Relaxed structures from a DFT study of Ni vacancy in Ni2Al3 (P-3m1)

They can include metastable forms and reference structures, such as a clean host or a free molecule. Learned potentials proposed many of the starting structures, and made any amorphous part.

A periodic cell (Al81Ni53), relaxed in r2SCAN:
134
Lattice="-6.009 -10.4079 0 -12.018 0 0 0 0 -14.5993" pbc="T T T"
Al -12.018 -6.936 -14.594
Al -8.013 -6.938 -14.595
Al -4.006 -6.938 -14.595
Al -14.019 -3.47 -14.594
Al -10.018 -3.47 -14.594
Al 0 -0.001 -14.595
Ni -14.02 -8.093 -13.886
Ni -10.017 -8.093 -13.886
Ni -6.009 -8.095 -13.883
Ni -12.018 -4.625 -13.878
Ni -8.014 -4.625 -13.886
Ni -4.005 -4.625 -13.886
Ni -10.015 -1.158 -13.886
Ni -6.009 -1.156 -13.887
Ni -2.003 -1.158 -13.886
Al -16.026 -9.25 -12.889
Al -12.018 -9.251 -12.886
Al -8.011 -9.25 -12.889
Al -14.007 -5.773 -12.879
Al -10.03 -5.773 -12.879
Al -6.009 -5.783 -12.889
Al -12.018 -2.329 -12.879
Al -8.012 -2.312 -12.886
Al -4.007 -2.312 -12.886
Al -14.023 -8.102 -11.446
Al -10.013 -8.102 -11.446
Al -6.009 -8.095 -11.445
Al -12.018 -4.625 -11.365
Al -8.005 -4.623 -11.446
Al -4.014 -4.623 -11.446
Al -10.01 -1.15 -11.446
Al -6.009 -1.156 -11.441
Al -2.009 -1.15 -11.446
Ni -16.022 -9.252 -10.444
Ni -12.018 -9.251 -10.443
Ni -8.015 -9.252 -10.444
Ni -14.042 -5.794 -10.444
Ni -9.994 -5.794 -10.444
Ni -6.009 -5.779 -10.444
Ni -12.018 -2.288 -10.444
Ni -8.013 -2.313 -10.443
Ni -4.006 -2.313 -10.443
Al -12.018 -6.887 -9.772
Al -13.977 -3.494 -9.772
Al -10.059 -3.494 -9.772
Al -14.024 -10.406 -9.724
Al -10.012 -10.406 -9.724
Al -6.009 -10.394 -9.733
Al -8.001 -6.945 -9.733
Al -4.018 -6.945 -9.733
Al -6.009 -3.472 -9.724
Ni -14.003 -8.074 -9.02
Ni -10.033 -8.074 -9.02
Ni -6.009 -8.095 -9.021
Ni -8.039 -4.62 -9.02
Ni -3.979 -4.62 -9.02
Ni -10.024 -1.182 -9.02
Ni -6.009 -1.156 -9.017
Ni -1.994 -1.182 -9.02
Al -16.021 -9.253 -8.024
Al -8.016 -9.253 -8.024
Al -12.018 -9.248 -8.024
Al -14.064 -5.806 -8.02
Al -9.973 -5.806 -8.02
Al -6.009 -5.777 -8.024
Al -12.018 -2.263 -8.02
Al -8.015 -2.314 -8.024
Al -4.004 -2.314 -8.024
Al -14.021 -8.108 -6.574
Al -10.016 -8.108 -6.574
Al -6.009 -8.095 -6.581
Al -12.018 -4.625 -6.563
Al -8.001 -4.618 -6.574
Al -4.018 -4.618 -6.574
Al -6.009 -1.156 -6.579
Al -10.004 -1.15 -6.574
Al -2.015 -1.15 -6.574
Ni -16.025 -9.251 -5.578
Ni -12.018 -9.25 -5.578
Ni -8.012 -9.251 -5.578
Ni -14.012 -5.776 -5.593
Ni -10.025 -5.776 -5.593
Ni -6.009 -5.782 -5.578
Ni -12.018 -2.324 -5.593
Ni -8.013 -2.313 -5.578
Ni -4.006 -2.313 -5.578
Al -16.021 -6.936 -4.873
Al -12.018 -6.939 -4.856
Al -8.015 -6.936 -4.873
Al -10.015 -3.468 -4.856
Al -6.009 -3.468 -4.863
Al -2.004 -3.468 -4.856
Al -12.018 -0.003 -4.873
Al -8.011 0 -4.863
Al -4.007 0 -4.863
Ni -14.021 -8.092 -4.154
Ni -10.015 -8.092 -4.154
Ni -6.009 -8.095 -4.156
Ni -8.014 -4.626 -4.154
Ni -4.005 -4.626 -4.154
Ni -10.017 -1.157 -4.154
Ni -6.009 -1.156 -4.153
Ni -2.002 -1.157 -4.154
Ni -12.018 -4.625 -4.142
Al -12.018 -9.251 -3.153
Al -16.026 -9.25 -3.155
Al -8.01 -9.25 -3.155
Al -14.02 -5.781 -3.156
Al -10.016 -5.781 -3.156
Al -6.009 -5.784 -3.155
Al -12.018 -2.313 -3.156
Al -8.012 -2.312 -3.153
Al -4.006 -2.312 -3.153
Al -14.022 -8.093 -1.711
Al -10.015 -8.093 -1.711
Al -6.009 -8.095 -1.71
Al -12.018 -4.625 -1.704
Al -8.014 -4.627 -1.711
Al -4.005 -4.627 -1.711
Al -10.017 -1.156 -1.711
Al -6.009 -1.156 -1.711
Al -2.001 -1.156 -1.711
Ni -16.024 -9.251 -0.712
Ni -12.018 -9.251 -0.712
Ni -8.012 -9.251 -0.712
Ni -14.024 -5.783 -0.708
Ni -10.013 -5.783 -0.708
Ni -6.009 -5.782 -0.712
Ni -12.018 -2.31 -0.708
Ni -8.012 -2.312 -0.712
Ni -4.006 -2.312 -0.712
Al -6.009 -3.469 0.001
Al -8.013 0.001 0.001
Al -4.006 0.001 0.001

A periodic cell (Al81Ni53), relaxed in r2SCAN:
134
Lattice="-6.009 -10.4079 0 -12.018 0 0 0 0 -14.5993" pbc="T T T"
Al -4.005 -6.938 -14.597
Al -14.018 -3.469 -14.597
Al 0.001 0.001 -14.593
Ni -14.019 -8.093 -13.887
Ni -10.016 -8.096 -13.89
Ni -6.01 -8.094 -13.878
Ni -12.02 -4.621 -13.882
Ni -8.008 -4.622 -13.896
Ni -4.008 -4.623 -13.893
Ni -10.014 -1.156 -13.882
Ni -6.009 -1.156 -13.891
Ni -2.004 -1.156 -13.882
Al -16.023 -9.246 -12.887
Al -12.017 -9.249 -12.89
Al -8.018 -9.245 -12.886
Al -14.012 -5.77 -12.888
Al -10.024 -5.772 -12.895
Al -6.013 -5.78 -12.893
Al -12.02 -2.326 -12.878
Al -8.012 -2.316 -12.889
Al -4.008 -2.312 -12.891
Al -4.03 -4.618 -11.452
Al -14.025 -8.095 -11.448
Al -10.016 -8.092 -11.443
Al -6.014 -8.088 -11.443
Al -12.019 -4.619 -11.378
Al -8.002 -4.625 -11.447
Al -6.011 -1.161 -11.445
Al -10.01 -1.149 -11.447
Al -2.018 -1.147 -11.444
Ni -12.021 -9.247 -10.456
Ni -14.065 -5.783 -10.471
Ni -9.981 -5.787 -10.484
Ni -16.021 -9.25 -10.443
Ni -8.023 -9.246 -10.438
Ni -6.018 -5.779 -10.439
Ni -12.023 -2.283 -10.446
Ni -8.016 -2.317 -10.441
Ni -4.014 -2.312 -10.441
Al -12.026 -6.851 -9.813
Al -13.984 -3.485 -9.791
Al -10.066 -3.487 -9.791
Al -14.029 -10.405 -9.736
Al -10.015 -10.399 -9.725
Al -6.013 -10.392 -9.731
Al -8.016 -6.945 -9.724
Al -4.019 -6.949 -9.735
Al -6.019 -3.479 -9.716
Ni -13.978 -8.066 -9.011
Ni -6.018 -8.095 -9.024
Ni -10.074 -8.049 -8.987
Ni -8.064 -4.626 -8.997
Ni -3.978 -4.618 -9.021
Ni -10.027 -1.177 -9.025
Ni -6.011 -1.162 -9.02
Ni -1.998 -1.176 -9.022
Al -10.029 -5.754 -8.064
Al -16.034 -9.259 -8.029
Al -12.033 -9.329 -8.042
Al -8.012 -9.257 -8.025
Al -14.088 -5.792 -8.05
Al -6 -5.784 -8.024
Al -12.016 -2.259 -8.026
Al -8.019 -2.301 -8.026
Al -4.002 -2.315 -8.021
Ni -12.044 -6.981 -7.3
Al -14.081 -8.147 -6.557
Al -6.013 -8.092 -6.578
Al -7.967 -4.597 -6.573
Al -4.011 -4.628 -6.574
Al -10.001 -1.156 -6.573
Al -6.011 -1.169 -6.571
Al -2.009 -1.149 -6.575
Al -9.991 -8.157 -6.55
Al -11.987 -4.623 -6.535
Ni -16.028 -9.256 -5.579
Ni -12.015 -9.199 -5.588
Ni -8.02 -9.223 -5.578
Ni -13.951 -5.809 -5.612
Ni -6.029 -5.787 -5.577
Ni -11.992 -2.358 -5.602
Ni -8.024 -2.333 -5.574
Ni -4.002 -2.32 -5.575
Al -16.016 -6.934 -4.874
Al -5.993 -3.465 -4.868
Al -2.007 -3.475 -4.875
Al -12.022 -0.013 -4.883
Al -8.006 -0.005 -4.863
Al -4.008 -0.016 -4.864
Al -11.938 -6.902 -4.787
Al -8.044 -6.914 -4.809
Al -10.005 -3.522 -4.808
Ni -6.004 -8.101 -4.158
Ni -7.984 -4.615 -4.152
Ni -3.995 -4.633 -4.161
Ni -10.017 -1.161 -4.158
Ni -6.009 -1.153 -4.156
Ni -1.996 -1.162 -4.161
Ni -14.016 -8.095 -4.143
Ni -9.994 -8.133 -4.129
Ni -12.04 -4.598 -4.115
Al -16.027 -9.255 -3.154
Al -12.016 -9.255 -3.151
Al -14.018 -5.781 -3.156
Al -10.009 -5.78 -3.221
Al -5.993 -5.79 -3.155
Al -12.022 -2.303 -3.152
Al -8.008 -2.304 -3.152
Al -3.998 -2.314 -3.156
Al -7.994 -9.269 -3.148
Al -14.02 -8.093 -1.709
Al -10.009 -8.081 -1.711
Al -6.007 -8.097 -1.708
Al -12.005 -4.629 -1.704
Al -8.022 -4.634 -1.721
Al -3.998 -4.628 -1.713
Al -10.018 -1.158 -1.71
Al -6.005 -1.153 -1.712
Al -2 -1.159 -1.706
Ni -16.024 -9.251 -0.708
Ni -8.009 -9.251 -0.707
Ni -12.017 -9.249 -0.712
Ni -14.022 -5.784 -0.71
Ni -10.01 -5.782 -0.717
Ni -6.008 -5.782 -0.718
Ni -12.016 -2.307 -0.703
Ni -8.012 -2.312 -0.717
Ni -4.005 -2.313 -0.721
Al -14.02 -10.407 0
Al -12.015 -6.933 0
Al -8.013 -6.936 -0.002
Al -10.016 -3.47 0
Al -6.009 -3.468 -0.006
Al -4.005 0.001 -0.003
